Relaxed surfaces of Re4Mg2Si5 (Ibam)

Miller indices refer to the conventional cell with roughly a = 7.6 Å, b = 16.1 Å, c = 5.2 Å. A slab's termination, or an adsorbate's site, needn't be the most stable one. Unless it was free, the lattice is the bulk crystal's, which may come from another functional.

A (101) slab (12 Mg, 24 Re and 30 Si atoms), relaxed in r2SCAN:
66
Lattice="9.1143 0 0 -4.5571 8.2562 0 0 0 27.9584" pbc="T T F"
Mg 5.144 5.839 7.484
Si 6.176 0.94 8.228
Si -1.788 4.731 8.513
Re 5.412 3.126 8.749
Si 3.123 4.701 8.759
Re 0.681 5.145 8.84
Si -3.952 8.086 8.875
Re 2.862 7.279 8.965
Re -1.778 7.142 9.11
Mg -0.78 2.308 9.181
Si 3.833 1.081 9.451
Si 0.522 7.303 9.927
Si 1.41 3.391 10.367
Mg 5.162 5.818 10.38
Re 3.892 3.181 10.765
Si 8.379 0.011 10.934
Re -0.6 5.039 10.857
Re 1.551 1.058 10.989
Re 6.028 1.053 10.981
Si 6.469 3.467 10.98
Mg 2.349 5.862 11.399
Si -1.91 7.167 11.537
Si 3.736 1.052 12.261
Mg -0.631 2.406 12.301
Si 4.476 4.753 12.798
Re 2.506 3.234 12.887
Re -2.059 5.042 12.943
Re 0.16 7.165 12.972
Re 4.796 7.15 13.037
Si 2.496 8.246 12.965
Si 0.479 4.767 13.169
Mg 5.711 2.374 13.509
Si 1.286 1.068 13.586
Mg 2.511 5.882 14.449
Si -2.178 7.189 14.372
Si -1.372 3.489 14.79
Re 3.426 1.106 14.921
Si 5.727 0.01 14.993
Re 8.062 1.092 14.986
Re 1.167 3.214 15.015
Re 5.716 5.022 15.071
Si 3.746 3.503 15.161
Mg -0.261 5.85 15.658
Si 4.486 7.204 15.698
Si 1.018 1.09 16.422
Mg 5.873 2.394 16.56
Si 1.754 4.789 16.978
Re -2.443 7.198 16.969
Re 2.194 7.203 16.978
Si -0.157 8.245 17.025
Re -0.292 3.217 17.101
Re 4.33 5.075 17.193
Mg 3.06 2.438 17.578
Si -2.302 4.865 17.592
Si 7.7 0.954 18.032
Si 4.389 7.175 18.508
Re 0.886 1.114 18.848
Mg -0.112 5.948 18.777
Re 5.36 0.977 18.994
Si 3.059 0.17 19.084
Re -1.573 3.112 19.118
Si 5.099 3.555 19.199
Re 2.81 5.13 19.21
Si 0.896 3.525 19.445
Si 2.046 7.316 19.73
Mg 3.078 2.417 20.474

A (121) slab (12 Mg, 24 Re and 30 Si atoms), relaxed in r2SCAN:
66
Lattice="9.1143 0 0 -1.8325 9.2507 0 0 0 25.3727" pbc="T T F"
Si -0.688 8.386 7.461
Mg 5.523 0.356 7.624
Mg 2.332 4.568 7.621
Re 2.493 1.432 7.695
Si 4.517 2.861 8.089
Si 3.827 6.915 8.134
Si 0.393 2.726 8.283
Si 7.079 5.578 8.302
Re 7.041 3.156 8.41
Re 1.457 7.748 8.666
Re 6.111 7.723 8.746
Si 7.751 0.864 9.101
Re 1.137 0.53 9.478
Re 0.119 4.913 9.527
Re 4.748 4.932 9.544
Si 3.741 0.647 9.706
Si -0.815 7.156 9.756
Si 2.463 5.913 9.955
Mg 2.479 3.116 10.134
Re 5.762 2.155 10.222
Mg 3.902 8.342 10.468
Si 6.943 4.363 10.677
Si 5.833 6.576 11.005
Mg -0.277 2.557 11.146
Re 7.042 8.819 11.372
Mg 1.121 7.796 11.481
Si 4.49 3.772 11.829
Si 1.13 4.995 11.785
Si 1.778 1.009 11.895
Re 4.373 1.218 12.122
Si 6.887 0.861 12.222
Re 3.436 5.947 12.341
Re 7.921 6.003 12.262
Re 6.619 3.145 13.031
Re 2.133 3.089 13.111
Si 3.168 8.231 13.151
Re 5.681 7.873 13.25
Si 5.565 5.32 13.544
Si -0.838 8.082 13.478
Si -0.189 4.096 13.588
Mg -0.18 1.295 13.892
Re 3.012 0.272 14
Mg 1.218 6.534 14.226
Si 4.221 2.516 14.367
Si 3.112 4.729 14.696
Mg 6.152 0.75 14.905
Mg 7.576 5.975 15.238
Re 4.292 6.936 15.151
Si 7.591 3.179 15.417
Si 1.755 1.935 15.617
Si 6.313 8.445 15.667
Re 0.821 4.178 15.845
Re 5.307 4.16 15.828
Re -0.197 8.562 15.894
Si 2.304 8.227 16.272
Re 3.944 1.369 16.627
Re 8.597 1.344 16.707
Re 3.014 5.936 16.963
Si 2.976 3.513 17.071
Si 0.547 6.366 17.09
Si 6.228 2.177 17.239
Si 5.537 6.23 17.284
Re 7.561 7.659 17.677
Mg 4.532 8.735 17.749
Mg 7.723 4.523 17.752
Si 1.629 0.705 17.912

A (011) slab (12 Mg, 24 Re and 30 Si atoms), relaxed in r2SCAN with the first 26 atoms held:
66
Lattice="7.6313 0 0 -3.8157 8.624 0 0 0 28.6514" pbc="T T F"
Mg -0.842 2.28 11.526
Si 1.573 3.352 11.85
Si 3.816 8.264 12.031
Si 5.389 4.552 12.212
Mg 2.973 5.624 12.535
Re -1.882 6.883 12.915
Si 0.653 6.889 12.917
Re 3.816 2.708 12.957
Si 3.163 0.295 13.53
Re 5.697 0.301 13.531
Re 0 4.476 13.49
Mg 0.842 1.56 13.912
Si 6.058 2.633 14.235
Si 3.816 7.544 14.416
Si 2.243 3.832 14.597
Mg 4.658 4.904 14.921
Re 3.816 1.988 15.342
Si -0.653 6.169 15.303
Re 1.882 6.164 15.301
Re 0 3.756 15.876
Re -1.882 8.205 15.917
Si 0.653 8.199 15.915
Mg 6.789 0.841 16.297
Si 1.573 1.913 16.621
Si 3.816 6.824 16.802
Si 5.389 3.112 16.982
Si -0.009 0.865 7.487
Si -2.164 5.873 7.577
Mg 2.893 6.827 7.797
Re 3.812 4.119 8.225
Si 3.297 1.733 8.396
Re -1.908 8.274 8.418
Si 0.657 8.287 8.368
Re 0.028 6.005 8.644
Re 5.79 1.626 8.916
Mg 0.977 2.939 9.066
Si -1.489 4.045 9.143
Si 0.018 0.307 9.771
Si 2.223 5.252 9.843
Mg 4.665 6.271 10.198
Re 3.791 3.407 10.518
Si -0.671 7.608 10.569
Re 1.858 7.558 10.665
Re -0.016 5.211 11.029
Si 4.462 1.021 11.145
Re 1.951 1.016 11.31
Mg 2.997 4.179 17.33
Re -1.845 5.441 17.538
Si 0.673 5.47 17.652
Re 3.791 1.271 17.807
Re 1.845 7.592 18.149
Si -0.678 7.516 18.228
Re -0.015 3.049 18.273
Mg 0.818 0.207 18.599
Si 6.028 1.272 18.985
Si 3.811 6.143 19.194
Re 1.815 4.848 19.732
Si 2.29 2.471 19.771
Mg 4.665 3.589 20.047
Si -0.626 4.824 20.122
Re 3.86 0.586 20.199
Re -1.81 6.995 20.288
Si 0.644 6.841 20.421
Re -0.065 2.401 20.612
Mg 2.961 8.121 20.945
Si 1.58 0.625 21.233

A (001) slab (20 Mg, 40 Re and 50 Si atoms), relaxed in r2SCAN:
110
Lattice="7.6313 0 0 0 16.5125 0 0 0 26.9782" pbc="T T F"
Si 7.558 0.071 7.548
Re 3.895 3.283 7.507
Re 7.528 11.492 7.524
Si 4.329 1.028 8.097
Si 5.49 4.944 8.233
Si 7.062 9.291 8.294
Si 5.898 13.121 8.275
Si 1.629 3.533 8.428
Si 2.204 11.739 8.396
Mg 6.649 2.494 8.501
Mg 2.988 6.031 8.452
Mg 4.678 10.585 8.469
Mg 0.847 14.122 8.53
Re 1.792 1.058 8.7
Si 0.653 7.339 8.801
Si 3.162 15.59 8.761
Re 5.67 15.57 8.768
Re 5.83 7.281 8.902
Re 1.869 9.373 8.921
Re 3.728 13.382 9.441
Re 0.025 5.12 9.465
Re 3.84 3.145 9.792
Si 3.84 8.322 9.822
Re 7.585 11.469 9.819
Si 7.566 0.06 9.909
Mg 0.838 2.404 10.988
Si 6.039 3.495 11.002
Si 2.265 4.744 11.015
Mg 4.671 5.874 11.029
Mg 2.991 10.668 11.04
Si 5.376 11.778 10.988
Si 1.546 13.026 11.039
Mg 6.75 14.122 11.024
Si 4.486 15.487 11.011
Si 3.163 1.095 11.123
Re 1.863 7.167 11.13
Si 6.954 7.242 11.057
Si 0.672 9.363 11.112
Re 1.936 15.466 11.084
Re 5.67 1.12 11.219
Re 5.783 9.407 11.221
Re 0.003 5.035 12.029
Re 3.8 13.318 12.031
Si 7.624 0.023 12.293
Si 3.821 8.276 12.274
Re 3.843 3.239 12.385
Re 7.603 11.518 12.387
Si 1.589 3.507 13.432
Si 0.682 7.169 13.436
Si 3.134 15.441 13.434
Re 1.96 1.1 13.502
Si 4.497 1.071 13.545
Mg 6.818 2.382 13.49
Si 5.413 4.744 13.523
Mg 2.999 5.867 13.483
Re 5.786 7.152 13.462
Si 6.949 9.343 13.542
Re 1.846 9.36 13.517
Mg 4.633 10.645 13.495
Si 2.219 11.769 13.455
Si 6.042 13.005 13.546
Mg 0.813 14.131 13.488
Re 5.672 15.413 13.476
Re 0.028 4.995 14.591
Re 3.788 13.273 14.593
Si 3.81 8.237 14.704
Si 0.008 16.49 14.685
Re 3.831 3.194 14.947
Re 7.628 11.478 14.949
Re 1.849 7.106 15.757
Re 5.768 9.345 15.848
Re 1.962 15.393 15.759
Re 5.695 1.047 15.894
Si 6.085 3.486 15.939
Mg 4.641 5.844 15.938
Si 6.96 7.15 15.866
Si 0.677 9.27 15.921
Mg 2.96 10.638 15.949
Si 4.468 15.417 15.855
Si 3.146 1.026 15.967
Mg 0.882 2.391 15.954
Si 2.255 4.735 15.99
Si 5.367 11.769 15.964
Si 1.592 13.017 15.977
Mg 6.793 14.109 15.991
Si 0.065 16.453 17.069
Re 0.046 5.044 17.159
Si 3.791 8.19 17.156
Re 3.791 13.367 17.186
Re 3.903 3.131 17.537
Re 7.606 11.393 17.513
Re 5.763 7.14 18.057
Re 1.802 9.232 18.076
Re 1.961 0.943 18.21
Si 4.469 0.922 18.217
Si 6.978 9.174 18.177
Re 5.839 15.454 18.278
Mg 6.784 2.39 18.448
Mg 2.953 5.927 18.509
Mg 4.644 10.482 18.526
Mg 0.982 14.018 18.478
Si 5.427 4.773 18.582
Si 6.002 12.98 18.55
Si 1.733 3.392 18.704
Si 0.569 7.221 18.684
Si 2.141 11.568 18.745
Si 3.302 15.485 18.881
Si 0.074 16.442 19.431
Re 0.104 5.02 19.454
Re 3.736 13.229 19.471
